Relaxed structures from a DFT study of a free-standing (101) film of 8 cation layers cut from polar orthorhombic (Pca21) HfO2; polar axis c, with 3 × (O added as a peroxide) on each face per 36 Å² cell

They can include metastable forms, forms that only their symmetry keeps from distorting, and reference structures, such as a clean host or a free molecule. Many lattices were held, and may come from another functional. Learned potentials proposed many of the starting structures, and made any amorphous part.

A film (16 Hf and 38 O atoms), relaxed in r2SCAN+rVV10:
54
Lattice="5.0147 0 0 0 7.2581 0 0 0 30.1" pbc="T T F"
O 1.712 6.116 7.024
O 4.549 3.879 7.372
O 1.733 2.33 7.683
O 2.788 6.005 8.059
O 2.986 1.756 8.242
Hf 1.294 4.407 8.25
Hf 1.474 0.373 8.607
O 4.454 3.782 8.851
O 0.397 6.031 9.283
O 0.43 1.32 10.065
O 2.208 3.92 10.06
Hf 3.691 2.263 10.244
O 2.72 0.183 10.254
Hf 3.736 5.538 10.397
O 4.59 3.888 11.201
O 4.677 6.486 11.945
Hf 1.362 0.315 11.985
O 2.673 2.077 11.971
O 2.338 5.55 12.068
Hf 1.336 3.698 12.262
O 0.299 1.923 12.774
O 2.35 0.207 13.749
O 0.34 4.554 13.831
Hf 3.673 5.686 13.801
O 2.688 3.662 13.951
Hf 3.718 1.805 14.103
O 4.744 0.024 14.586
O 2.694 5.632 15.585
O 4.761 2.586 15.656
Hf 1.361 3.815 15.676
O 2.384 1.742 15.799
Hf 1.332 7.19 15.877
O 0.33 5.413 16.485
O 2.509 3.726 17.314
O 0.265 0.644 17.446
Hf 3.682 1.934 17.558
O 2.705 7.185 17.667
Hf 3.709 5.315 17.779
O 4.807 3.528 18.241
O 2.489 1.99 19.284
Hf 1.273 7.253 19.252
O 2.253 5.253 19.356
O 4.712 5.953 19.528
Hf 1.145 3.514 19.757
O 0.013 1.472 19.921
O 4.205 3.684 20.756
O 2.305 0.042 20.977
Hf 3.546 1.677 21.245
Hf 3.485 5.61 21.306
O 1.687 4.32 21.647
O 1.712 2.844 21.67
O 4.585 0.005 22.087
O 4.166 3.507 22.233
O 3.744 6.523 23.076

A film (16 Hf and 38 O atoms), relaxed in r2SCAN+rVV10:
54
Lattice="5.0147 0 0 0 7.2581 0 0 0 30.8" pbc="T T F"
O 1.289 6.272 6.982
O 2.374 2.925 7.327
O 2.552 6.312 7.792
O 4.922 1.801 7.87
Hf 1.477 4.519 8.21
O 2.412 2.089 8.524
O 4.919 3.117 8.513
Hf 1.15 0.41 8.704
O 0.226 5.862 9.266
O 2.673 4.402 9.784
Hf 3.693 2.436 10.156
O 2.584 0.206 10.334
O 0.142 1.03 10.442
Hf 3.857 5.809 10.703
O 4.764 3.917 11.173
O 2.376 2.446 11.703
Hf 1.406 0.542 12.117
O 2.463 5.529 12.362
O 4.954 6.348 12.359
Hf 1.191 3.87 12.589
O 0.286 1.981 13.092
O 2.716 0.525 13.663
Hf 3.674 5.863 14.073
O 2.57 3.567 14.288
O 0.094 4.378 14.281
Hf 3.887 1.969 14.538
O 4.812 0.053 15.009
O 2.377 5.828 15.61
Hf 1.395 3.912 16.009
O 2.507 1.647 16.23
O 4.978 2.436 16.232
Hf 1.208 0.034 16.443
O 0.277 5.382 16.955
O 2.719 3.874 17.529
Hf 3.671 1.952 17.971
O 0.136 0.496 18.133
O 2.639 7.044 18.139
Hf 3.854 5.332 18.391
O 4.822 3.454 18.86
O 2.406 1.966 19.582
Hf 1.364 7.25 19.84
O 2.357 5.146 19.944
O 4.841 5.852 20.196
Hf 1.169 3.393 20.364
O 0.143 1.377 20.692
O 4.257 3.553 21.382
O 2.484 0.026 21.544
Hf 3.523 5.485 21.794
Hf 3.757 1.566 22.121
O 1.801 4.224 22.231
O 1.869 2.75 22.264
O 4.259 3.692 22.866
O 4.61 6.85 22.879
O 4.254 0.673 23.818
